Relaxed structures from a DFT study of NO adsorbed on Co/Si-terminated CoSi2(110)

They can include metastable forms and reference structures, such as a clean host or a free molecule. Learned potentials proposed many of the starting structures, and made any amorphous part.

A slab (Co30NOSi60), relaxed in rev-vdW-DF2 with the first 54 atoms held:
92
Lattice="11.3475 0 0 -3.7825 10.6985 0 0 0 25" pbc="T T F"
Co 0 0 6
Si 6.935 0.446 6
Si 9.456 1.337 6
Co 5.043 1.783 6
Si 0.63 2.229 6
Si 3.152 3.12 6
Co -1.261 3.566 6
Si 5.674 4.012 6
Si 8.195 4.904 6
Co 3.783 5.349 6
Si -0.63 5.795 6
Si 1.891 6.687 6
Co -2.522 7.132 6
Si 4.413 7.578 6
Si 6.935 8.47 6
Co 2.522 8.915 6
Si -1.891 9.361 6
Si 0.63 10.253 6
Si 1.261 0.446 7.891
Co 8.195 0.892 7.891
Si 3.783 1.337 7.891
Si 6.304 2.229 7.891
Co 1.891 2.675 7.891
Si 8.826 3.12 7.891
Si 0 4.012 7.891
Co 6.935 4.458 7.891
Si 2.522 4.904 7.891
Si 5.043 5.795 7.891
Co 0.63 6.241 7.891
Si 7.565 6.687 7.891
Si -1.261 7.578 7.891
Co 5.674 8.024 7.891
Si 1.261 8.47 7.891
Si 3.782 9.361 7.891
Co -0.63 9.807 7.891
Si 6.304 10.253 7.891
Co 0 0 9.783
Si 6.935 0.446 9.783
Si 9.456 1.337 9.783
Co 5.043 1.783 9.783
Si 0.63 2.229 9.783
Si 3.152 3.12 9.783
Co -1.261 3.566 9.783
Si 5.674 4.012 9.783
Si 8.195 4.904 9.783
Co 3.783 5.349 9.783
Si -0.63 5.795 9.783
Si 1.891 6.687 9.783
Co -2.522 7.132 9.783
Si 4.413 7.578 9.783
Si 6.935 8.47 9.783
Co 2.522 8.915 9.783
Si -1.891 9.361 9.783
Si 0.63 10.253 9.783
Co 8.161 0.905 11.613
Co 1.926 2.661 11.611
Co 6.938 4.425 11.628
Co -0.634 9.84 11.625
Si 1.238 0.457 11.712
Si 8.85 3.11 11.713
Si 0.011 3.971 11.7
Si 2.537 4.902 11.679
Si 5.054 5.795 11.669
Co 0.609 6.225 11.659
Si 7.578 6.66 11.691
Si -1.272 7.605 11.69
Co 5.696 8.04 11.669
Si 1.25 8.468 11.67
Si 3.766 9.364 11.679
Si 6.294 10.295 11.699
Si 3.834 1.353 11.778
Si 6.252 2.212 11.779
Co 3.805 5.346 13.538
Si -0.673 5.734 13.509
Si 1.923 6.687 13.492
Co -2.518 7.133 13.545
Si 4.366 7.572 13.483
Si 6.994 8.534 13.502
Co 2.496 8.917 13.538
Co 11.316 0.085 13.577
Si 6.995 0.411 13.567
Si 9.315 1.279 13.605
Si 0.775 2.289 13.606
Si 3.091 3.153 13.568
Co -1.227 3.483 13.579
Si 5.726 4.082 13.559
Si 8.189 4.869 13.58
Si -1.878 9.4 13.583
Si 0.574 10.183 13.562
Co 5.045 1.784 13.866
N 5.043 1.787 15.523
O 5.038 1.794 16.686

A slab (Co30NOSi60), relaxed in rev-vdW-DF2 with the first 54 atoms held:
92
Lattice="11.3475 0 0 -3.7825 10.6985 0 0 0 25" pbc="T T F"
Co 0 0 6
Si 6.935 0.446 6
Si 9.456 1.337 6
Co 5.043 1.783 6
Si 0.63 2.229 6
Si 3.152 3.12 6
Co -1.261 3.566 6
Si 5.674 4.012 6
Si 8.195 4.904 6
Co 3.783 5.349 6
Si -0.63 5.795 6
Si 1.891 6.687 6
Co -2.522 7.132 6
Si 4.413 7.578 6
Si 6.935 8.47 6
Co 2.522 8.915 6
Si -1.891 9.361 6
Si 0.63 10.253 6
Si 1.261 0.446 7.891
Co 8.195 0.892 7.891
Si 3.783 1.337 7.891
Si 6.304 2.229 7.891
Co 1.891 2.675 7.891
Si 8.826 3.12 7.891
Si 0 4.012 7.891
Co 6.935 4.458 7.891
Si 2.522 4.904 7.891
Si 5.043 5.795 7.891
Co 0.63 6.241 7.891
Si 7.565 6.687 7.891
Si -1.261 7.578 7.891
Co 5.674 8.024 7.891
Si 1.261 8.47 7.891
Si 3.782 9.361 7.891
Co -0.63 9.807 7.891
Si 6.304 10.253 7.891
Co 0 0 9.783
Si 6.935 0.446 9.783
Si 9.456 1.337 9.783
Co 5.043 1.783 9.783
Si 0.63 2.229 9.783
Si 3.152 3.12 9.783
Co -1.261 3.566 9.783
Si 5.674 4.012 9.783
Si 8.195 4.904 9.783
Co 3.783 5.349 9.783
Si -0.63 5.795 9.783
Si 1.891 6.687 9.783
Co -2.522 7.132 9.783
Si 4.413 7.578 9.783
Si 6.935 8.47 9.783
Co 2.522 8.915 9.783
Si -1.891 9.361 9.783
Si 0.63 10.253 9.783
Si 3.772 1.405 11.636
Si 6.265 2.308 11.641
Co 1.851 2.647 11.598
Co 6.979 4.487 11.603
Co 0.633 6.208 11.613
Co 5.686 7.99 11.636
Si 1.236 0.407 11.72
Co 8.097 0.868 11.727
Si 8.839 3.112 11.712
Si -0.032 3.999 11.713
Si 2.528 4.851 11.664
Si 5.06 5.747 11.659
Si 7.623 6.715 11.723
Si -1.226 7.609 11.714
Si 1.296 8.426 11.69
Si 3.779 9.308 11.702
Co -0.522 9.848 11.738
Si 6.256 10.253 11.7
Si 0.595 2.223 13.548
Co 4.892 2.179 13.522
Co 3.865 5.082 13.549
Si 1.946 6.457 13.541
Si 4.428 7.369 13.497
Si 6.904 8.449 13.532
Si 9.372 1.372 13.601
Co -1.269 3.591 13.568
Si 8.221 4.96 13.558
Si -0.547 5.832 13.584
Co -2.473 7.201 13.581
Co 2.603 8.674 13.57
Si -1.874 9.469 13.616
Co 7.479 10.691 13.567
Si 6.854 1.002 13.748
Si 2.806 3.056 13.695
Si 5.963 4.188 13.676
Si 4.031 0.066 13.791
N 2.808 10.164 14.623
O 1.375 9.809 14.77

A slab (Co30NOSi60), relaxed in rev-vdW-DF2 with the first 54 atoms held:
92
Lattice="11.3475 0 0 -3.7825 10.6985 0 0 0 25" pbc="T T F"
Co 0 0 6
Si 6.935 0.446 6
Si 9.456 1.337 6
Co 5.043 1.783 6
Si 0.63 2.229 6
Si 3.152 3.12 6
Co -1.261 3.566 6
Si 5.674 4.012 6
Si 8.195 4.904 6
Co 3.783 5.349 6
Si -0.63 5.795 6
Si 1.891 6.687 6
Co -2.522 7.132 6
Si 4.413 7.578 6
Si 6.935 8.47 6
Co 2.522 8.915 6
Si -1.891 9.361 6
Si 0.63 10.253 6
Si 1.261 0.446 7.891
Co 8.195 0.892 7.891
Si 3.783 1.337 7.891
Si 6.304 2.229 7.891
Co 1.891 2.675 7.891
Si 8.826 3.12 7.891
Si 0 4.012 7.891
Co 6.935 4.458 7.891
Si 2.522 4.904 7.891
Si 5.043 5.795 7.891
Co 0.63 6.241 7.891
Si 7.565 6.687 7.891
Si -1.261 7.578 7.891
Co 5.674 8.024 7.891
Si 1.261 8.47 7.891
Si 3.782 9.361 7.891
Co -0.63 9.807 7.891
Si 6.304 10.253 7.891
Co 0 0 9.783
Si 6.935 0.446 9.783
Si 9.456 1.337 9.783
Co 5.043 1.783 9.783
Si 0.63 2.229 9.783
Si 3.152 3.12 9.783
Co -1.261 3.566 9.783
Si 5.674 4.012 9.783
Si 8.195 4.904 9.783
Co 3.783 5.349 9.783
Si -0.63 5.795 9.783
Si 1.891 6.687 9.783
Co -2.522 7.132 9.783
Si 4.413 7.578 9.783
Si 6.935 8.47 9.783
Co 2.522 8.915 9.783
Si -1.891 9.361 9.783
Si 0.63 10.253 9.783
Si 3.723 1.323 11.615
Co 1.869 2.689 11.595
Co 0.648 6.251 11.614
Co -0.62 9.79 11.619
Si 1.261 0.444 11.689
Co 8.144 0.914 11.749
Si 6.23 2.217 11.701
Si 8.86 3.127 11.697
Si 0.007 4.034 11.682
Co 6.929 4.449 11.741
Si 2.543 4.898 11.704
Si 5.037 5.807 11.674
Si 7.585 6.696 11.686
Si -1.249 7.572 11.686
Co 5.686 8.024 11.675
Si 1.284 8.477 11.697
Si 3.785 9.351 11.676
Si 6.303 10.269 11.696
Si 8.367 4.957 13.427
Si 9.553 1.378 13.487
Si 1.918 6.685 13.516
Si 4.368 7.536 13.54
Si 7.01 8.491 13.484
Co 0.034 0.011 13.558
Co 4.819 1.73 13.555
Si 0.719 2.252 13.581
Si 3.041 3.103 13.585
Co -1.176 3.589 13.554
Si 5.699 3.95 13.602
Co 3.83 5.299 13.568
Si -0.522 5.836 13.577
Co -2.472 7.154 13.564
Co 2.542 8.937 13.563
Si -1.818 9.397 13.563
Si 0.6 10.162 13.575
Si 6.971 0.437 13.694
N 6.209 1.757 14.719
O 6.732 3.082 14.769

A slab (Co30NOSi60), relaxed in rev-vdW-DF2 with the first 54 atoms held:
92
Lattice="11.3475 0 0 -3.7825 10.6985 0 0 0 25" pbc="T T F"
Co 0 0 6
Si 6.935 0.446 6
Si 9.456 1.337 6
Co 5.043 1.783 6
Si 0.63 2.229 6
Si 3.152 3.12 6
Co -1.261 3.566 6
Si 5.674 4.012 6
Si 8.195 4.904 6
Co 3.783 5.349 6
Si -0.63 5.795 6
Si 1.891 6.687 6
Co -2.522 7.132 6
Si 4.413 7.578 6
Si 6.935 8.47 6
Co 2.522 8.915 6
Si -1.891 9.361 6
Si 0.63 10.253 6
Si 1.261 0.446 7.891
Co 8.195 0.892 7.891
Si 3.783 1.337 7.891
Si 6.304 2.229 7.891
Co 1.891 2.675 7.891
Si 8.826 3.12 7.891
Si 0 4.012 7.891
Co 6.935 4.458 7.891
Si 2.522 4.904 7.891
Si 5.043 5.795 7.891
Co 0.63 6.241 7.891
Si 7.565 6.687 7.891
Si -1.261 7.578 7.891
Co 5.674 8.024 7.891
Si 1.261 8.47 7.891
Si 3.782 9.361 7.891
Co -0.63 9.807 7.891
Si 6.304 10.253 7.891
Co 0 0 9.783
Si 6.935 0.446 9.783
Si 9.456 1.337 9.783
Co 5.043 1.783 9.783
Si 0.63 2.229 9.783
Si 3.152 3.12 9.783
Co -1.261 3.566 9.783
Si 5.674 4.012 9.783
Si 8.195 4.904 9.783
Co 3.783 5.349 9.783
Si -0.63 5.795 9.783
Si 1.891 6.687 9.783
Co -2.522 7.132 9.783
Si 4.413 7.578 9.783
Si 6.935 8.47 9.783
Co 2.522 8.915 9.783
Si -1.891 9.361 9.783
Si 0.63 10.253 9.783
Co 1.905 2.696 11.615
Co 0.622 6.203 11.592
Si 1.213 8.432 11.621
Co -0.624 9.823 11.616
Si 1.283 0.469 11.67
Co 8.163 0.843 11.749
Si 3.798 1.351 11.696
Si 6.296 2.244 11.674
Si 8.839 3.104 11.697
Si -0.008 3.996 11.699
Co 6.947 4.465 11.678
Si 2.542 4.931 11.705
Si 5.046 5.795 11.672
Si 7.582 6.693 11.686
Si -1.251 7.582 11.682
Co 5.667 8.038 11.74
Si 3.713 9.328 11.704
Si 6.341 10.275 11.699
Si 7.114 8.547 13.422
Si 9.556 1.361 13.481
Si 3.17 3.157 13.515
Si 5.603 4.031 13.537
Si 8.275 4.928 13.484
Co 0.097 0.058 13.552
Co 5.065 1.794 13.56
Si 0.73 2.289 13.565
Co -1.232 3.565 13.575
Co 3.791 5.441 13.572
Si -0.55 5.801 13.572
Si 1.778 6.63 13.583
Co -2.468 7.144 13.551
Si 4.413 7.662 13.611
Co 2.315 8.809 13.563
Si -1.79 9.395 13.587
Si 0.561 10.311 13.571
Si 6.94 0.479 13.684
N 3.401 9.687 14.724
O 4.65 8.997 14.767

A slab (Co30NOSi60), relaxed in rev-vdW-DF2 with the first 54 atoms held:
92
Lattice="11.3475 0 0 -3.7825 10.6985 0 0 0 25" pbc="T T F"
Co 0 0 6
Si 6.935 0.446 6
Si 9.456 1.337 6
Co 5.043 1.783 6
Si 0.63 2.229 6
Si 3.152 3.12 6
Co -1.261 3.566 6
Si 5.674 4.012 6
Si 8.195 4.904 6
Co 3.783 5.349 6
Si -0.63 5.795 6
Si 1.891 6.687 6
Co -2.522 7.132 6
Si 4.413 7.578 6
Si 6.935 8.47 6
Co 2.522 8.915 6
Si -1.891 9.361 6
Si 0.63 10.253 6
Si 1.261 0.446 7.891
Co 8.195 0.892 7.891
Si 3.783 1.337 7.891
Si 6.304 2.229 7.891
Co 1.891 2.675 7.891
Si 8.826 3.12 7.891
Si 0 4.012 7.891
Co 6.935 4.458 7.891
Si 2.522 4.904 7.891
Si 5.043 5.795 7.891
Co 0.63 6.241 7.891
Si 7.565 6.687 7.891
Si -1.261 7.578 7.891
Co 5.674 8.024 7.891
Si 1.261 8.47 7.891
Si 3.782 9.361 7.891
Co -0.63 9.807 7.891
Si 6.304 10.253 7.891
Co 0 0 9.783
Si 6.935 0.446 9.783
Si 9.456 1.337 9.783
Co 5.043 1.783 9.783
Si 0.63 2.229 9.783
Si 3.152 3.12 9.783
Co -1.261 3.566 9.783
Si 5.674 4.012 9.783
Si 8.195 4.904 9.783
Co 3.783 5.349 9.783
Si -0.63 5.795 9.783
Si 1.891 6.687 9.783
Co -2.522 7.132 9.783
Si 4.413 7.578 9.783
Si 6.935 8.47 9.783
Co 2.522 8.915 9.783
Si -1.891 9.361 9.783
Si 0.63 10.253 9.783
Co 1.88 2.676 11.631
Co 6.932 4.466 11.614
Co 0.671 6.23 11.628
Si 3.769 9.396 11.649
Co -0.644 9.803 11.623
Si 1.252 0.448 11.696
Co 8.207 0.916 11.668
Si 3.783 1.339 11.691
Si 6.286 2.226 11.677
Si 8.841 3.152 11.708
Si -0.014 4.021 11.7
Si 2.558 4.896 11.72
Si 5.026 5.777 11.712
Si 7.594 6.674 11.709
Si -1.243 7.554 11.693
Co 5.655 8 11.729
Si 1.257 8.465 11.671
Si 6.315 10.25 11.693
Si 6.881 0.425 13.498
Si 9.503 1.366 13.505
Si 3.107 3.102 13.536
Si 5.793 3.934 13.533
Si 7.03 8.485 13.497
Co 2.494 8.917 13.514
Si -1.854 9.353 13.547
Si 0.609 10.252 13.525
Co 0.022 0.011 13.568
Co 5.025 1.789 13.569
Si 0.649 2.264 13.554
Co -1.259 3.613 13.582
Si 8.136 4.875 13.571
Si -0.506 5.827 13.583
Si 1.892 6.664 13.583
Co -2.468 7.095 13.573
Si 4.383 7.715 13.608
Co 3.889 5.267 13.701
N 4.61 6.358 14.927
O 5.073 6.308 16.045
